Relaxed structures: Cd2SnSiP4

In Cd2SnSiP4, every Cd atom was replaced by Ca or Pb. Each began in the structure of Cd2SnSiP4, and the atoms and the lattice relaxed within its symmetry.

Cd2SnSiP4 (I-4), relaxed in HSE06 (VASP):
{"group": "I-4", "cell": {"a": 5.807, "c": 11.042}, "sites": [["Cd", "2a", 0, 0, 0], ["Cd", "2d", 0, 0.5, 0.75], ["P", "8g", 0.2215, 0.2706, 0.3664], ["Si", "2c", 0, 0.5, 0.25], ["Sn", "2b", 0, 0, 0.5]]}

Cd2SnSiP4 (I-4), relaxed in PBEsol (Quantum ESPRESSO):
{"group": "I-4", "cell": {"a": 5.762, "c": 11.045}, "sites": [["Cd", "2a", 0, 0, 0], ["Cd", "2d", 0, 0.5, 0.75], ["P", "8g", 0.2269, 0.2711, 0.366], ["Si", "2c", 0, 0.5, 0.25], ["Sn", "2b", 0, 0, 0.5]]}

Cd2SnSiP4 (I-4), relaxed in SOGGA11 (VASP):
{"group": "I-4", "cell": {"a": 5.907, "c": 10.763}, "sites": [["Cd", "2a", 0, 0, 0], ["Cd", "2d", 0, 0.5, 0.75], ["P", "8g", 0.2178, 0.2726, 0.365], ["Si", "2c", 0, 0.5, 0.25], ["Sn", "2b", 0, 0, 0.5]]}

Ca2SnSiP4 (I-4), unstable to distortion according to a learned potential, relaxed in PBEsol (Quantum ESPRESSO):
{"group": "I-4", "cell": {"a": 6.736, "c": 8.179}, "sites": [["Ca", "2a", 0, 0, 0], ["Ca", "2d", 0, 0.5, 0.75], ["P", "8g", 0.1924, 0.2677, 0.3618], ["Si", "2c", 0, 0.5, 0.25], ["Sn", "2b", 0, 0, 0.5]]}

Ca2SnSiP4 (I-4), unstable to distortion according to a learned potential, relaxed in r2SCAN (VASP):
{"group": "I-4", "cell": {"a": 6.73, "c": 8.519}, "sites": [["Ca", "2a", 0, 0, 0], ["Ca", "2d", 0, 0.5, 0.75], ["P", "8g", 0.1887, 0.2686, 0.3642], ["Si", "2c", 0, 0.5, 0.25], ["Sn", "2b", 0, 0, 0.5]]}

Ca2SnSiP4 (I-4), unstable to distortion according to a learned potential, relaxed in SOGGA11 (VASP) (doubtful: it relaxed to a cell whose proportions differ from the given one's by over 8%):
{"group": "I-4", "cell": {"a": 6.892, "c": 7.92}, "sites": [["Ca", "2a", 0, 0, 0], ["Ca", "2d", 0, 0.5, 0.75], ["P", "8g", 0.1863, 0.2696, 0.3621], ["Si", "2c", 0, 0.5, 0.25], ["Sn", "2b", 0, 0, 0.5]]}

Pb2SnSiP4 (I-4), unstable to distortion according to a learned potential, relaxed in HSE06 (VASP):
{"group": "I-4", "cell": {"a": 6.821, "c": 8.529}, "sites": [["P", "8g", 0.1836, 0.2696, 0.3654], ["Pb", "2a", 0, 0, 0], ["Pb", "2d", 0, 0.5, 0.75], ["Si", "2c", 0, 0.5, 0.25], ["Sn", "2b", 0, 0, 0.5]]}

Pb2SnSiP4 (I-4), unstable to distortion according to a learned potential, relaxed in SOGGA11 (VASP) (doubtful: it relaxed to a cell whose proportions differ from the given one's by over 8%):
{"group": "I-4", "cell": {"a": 6.964, "c": 7.75}, "sites": [["P", "8g", 0.1876, 0.2709, 0.3627], ["Pb", "2a", 0, 0, 0], ["Pb", "2d", 0, 0.5, 0.75], ["Si", "2c", 0, 0.5, 0.25], ["Sn", "2b", 0, 0, 0.5]]}

Ca2SnSiP4 (I-4), held on the lattice of Cd2SnSiP4, relaxed in HSE06 (VASP):
{"group": "I-4", "cell": {"a": 5.807, "c": 11.043}, "sites": [["Ca", "2a", 0, 0, 0], ["Ca", "2d", 0, 0.5, 0.75], ["P", "8g", 0.1974, 0.2689, 0.3655], ["Si", "2c", 0, 0.5, 0.25], ["Sn", "2b", 0, 0, 0.5]]}

Ca2SnSiP4 (I-4), held on the lattice of Cd2SnSiP4, relaxed in PBEsol (Quantum ESPRESSO):
{"group": "I-4", "cell": {"a": 5.762, "c": 11.044}, "sites": [["Ca", "2a", 0, 0, 0], ["Ca", "2d", 0, 0.5, 0.75], ["P", "8g", 0.2015, 0.2695, 0.3652], ["Si", "2c", 0, 0.5, 0.25], ["Sn", "2b", 0, 0, 0.5]]}

Ca2SnSiP4 (I-4), held on the lattice of Cd2SnSiP4, relaxed in r2SCAN (VASP):
{"group": "I-4", "cell": {"a": 5.809, "c": 11.049}, "sites": [["Ca", "2a", 0, 0, 0], ["Ca", "2d", 0, 0.5, 0.75], ["P", "8g", 0.1978, 0.2692, 0.3654], ["Si", "2c", 0, 0.5, 0.25], ["Sn", "2b", 0, 0, 0.5]]}

Ca2SnSiP4 (I-4), held on the lattice of Cd2SnSiP4, relaxed in SOGGA11 (VASP):
{"group": "I-4", "cell": {"a": 5.906, "c": 10.766}, "sites": [["Ca", "2a", 0, 0, 0], ["Ca", "2d", 0, 0.5, 0.75], ["P", "8g", 0.1947, 0.2693, 0.3639], ["Si", "2c", 0, 0.5, 0.25], ["Sn", "2b", 0, 0, 0.5]]}
